Relaxed surfaces of HfRuP (P-62m)

Miller indices refer to the conventional cell with roughly a = 6.4 Å, c = 3.8 Å. A slab's termination, or an adsorbate's site, needn't be the most stable one. Unless it was free, the lattice is the bulk crystal's, which may come from another functional.

A (11-21) slab (9 Hf, 9 P and 9 Ru atoms), relaxed in RPBE with the first 9 atoms held:
27
Lattice="7.5086 0 0 -0.8551 7.4597 0 0 0 21.1848" pbc="T T F"
P 5.687 0.764 9.966
P 0.111 5.737 9.966
Hf 6.184 3.433 10.174
Hf 2.706 6.535 10.174
Ru 3.585 1.949 10.572
Ru 1.528 3.783 10.572
Hf 0.774 0.867 10.784
P 3.866 4.334 11.199
Ru 5.518 6.186 11.219
P 5.839 3.73 7.436
P 3.041 6.225 7.436
Hf 4.521 1.411 7.801
Hf 0.887 4.652 7.801
Ru 7.277 1.854 8.328
Hf 5.691 6.381 8.258
Ru 1.013 7.441 8.328
P 2.098 2.352 8.483
Ru 3.714 4.164 8.848
Hf 5.346 1.055 12.585
Hf 0.439 5.432 12.585
P 2.777 0.285 12.717
P -0.033 2.792 12.717
Ru 5.333 3.89 12.873
Ru 3.258 5.741 12.873
Hf 2.566 2.877 13.121
Ru 0.411 0.461 13.344
P 5.483 6.147 13.725

A (11-21) slab (9 Hf, 9 P and 9 Ru atoms), relaxed in RPBE with the first 14 atoms held:
27
Lattice="7.5086 0 0 -0.8551 7.4597 0 0 0 21.1848" pbc="T T F"
P 5.483 6.147 6.21
Ru 0.411 0.461 6.59
Hf 2.566 2.877 6.814
Ru 5.333 3.89 7.062
Ru 3.258 5.741 7.062
P 2.777 0.285 7.218
P -0.033 2.792 7.218
Hf 5.346 1.055 7.349
Hf 0.439 5.432 7.349
P 3.866 4.334 8.736
Ru 5.518 6.186 8.716
Hf 0.774 0.867 9.151
Ru 3.585 1.949 9.362
Ru 1.528 3.783 9.362
Hf 6.231 3.474 9.694
Hf 2.742 6.586 9.694
P 5.735 0.802 9.9
P 0.144 5.789 9.9
Ru 3.735 4.188 11.066
P 2.124 2.381 11.45
Ru 1.898 0.011 11.571
Ru -0.206 1.887 11.571
Hf 5.729 6.424 11.64
Hf 4.567 1.439 12.085
Hf 0.91 4.701 12.085
P 5.871 3.772 12.444
P 3.078 6.262 12.444

A (11-21) slab with N added as an adsorbate (9 Hf, 1 N, 9 P and 9 Ru atoms), relaxed in RPBE with the first 15 atoms held:
28
Lattice="7.5086 0 0 -0.8551 7.4597 0 0 0 21.1848" pbc="T T F"
P 5.839 3.73 6.186
P 3.041 6.225 6.186
Hf 4.521 1.411 6.551
Hf 0.887 4.652 6.551
Hf 5.691 6.381 7.008
Ru 7.277 1.854 7.078
Ru 1.013 7.441 7.078
P 2.098 2.352 7.233
Ru 3.714 4.164 7.598
P 5.687 0.764 8.716
P 0.111 5.737 8.716
Hf 6.184 3.433 8.924
Hf 2.706 6.535 8.924
Ru 3.585 1.949 9.322
Ru 1.528 3.783 9.322
Hf 0.807 0.887 9.532
Ru 5.431 6.1 9.789
P 3.765 4.292 9.978
Hf 5.407 1.104 11.289
P -0.015 2.814 11.267
P 2.833 0.377 11.361
Hf 0.546 5.476 11.462
Ru 5.397 3.933 11.563
Ru 3.39 5.878 11.677
Hf 2.544 3.03 12.06
Ru 0.541 0.64 12.151
P 5.634 6.284 12.267
N 1.971 4.809 12.772

A (11-21) slab with N added as an adsorbate (9 Hf, 1 N, 9 P and 9 Ru atoms), relaxed in RPBE with the first 14 atoms held:
28
Lattice="7.5086 0 0 -0.8551 7.4597 0 0 0 21.1848" pbc="T T F"
P 5.483 6.147 6.21
Ru 0.411 0.461 6.59
Hf 2.566 2.877 6.814
Ru 5.333 3.89 7.062
Ru 3.258 5.741 7.062
P 2.777 0.285 7.218
P -0.033 2.792 7.218
Hf 5.346 1.055 7.349
Hf 0.439 5.432 7.349
P 3.866 4.334 8.736
Ru 5.518 6.186 8.716
Hf 0.774 0.867 9.151
Ru 3.585 1.949 9.362
Ru 1.528 3.783 9.362
Hf 6.226 3.464 9.687
Hf 2.721 6.593 9.716
P 5.751 0.795 9.916
P 0.141 5.757 9.9
Ru 3.746 4.212 11.053
P 2.104 2.525 11.399
Ru 2.026 0.233 11.624
Ru -0.192 1.995 11.558
Hf 5.823 6.485 11.772
Hf 4.549 1.492 12.066
Hf 0.882 4.863 12.245
P 5.831 3.766 12.444
P 3.179 6.281 12.419
N 0.008 6.556 12.904

A (11-21) slab (9 Hf, 9 P and 9 Ru atoms), relaxed in RPBE with the first 15 atoms held:
27
Lattice="7.5086 0 0 -0.8551 7.4597 0 0 0 21.1848" pbc="T T F"
P 5.839 3.73 6.186
P 3.041 6.225 6.186
Hf 4.521 1.411 6.551
Hf 0.887 4.652 6.551
Hf 5.691 6.381 7.008
Ru 7.277 1.854 7.078
Ru 1.013 7.441 7.078
P 2.098 2.352 7.233
Ru 3.714 4.164 7.598
P 5.687 0.764 8.716
P 0.111 5.737 8.716
Hf 6.184 3.433 8.924
Hf 2.706 6.535 8.924
Ru 3.585 1.949 9.322
Ru 1.528 3.783 9.322
Hf 0.798 0.895 9.529
P 3.808 4.269 9.9
Ru 5.467 6.13 9.872
Hf 5.342 1.025 11.324
Hf 0.41 5.424 11.324
P 2.772 0.262 11.48
P -0.056 2.784 11.482
Ru 5.293 3.859 11.574
Ru 3.23 5.698 11.575
Hf 2.536 2.843 11.883
Ru 0.418 0.467 12.082
P 5.467 6.131 12.41
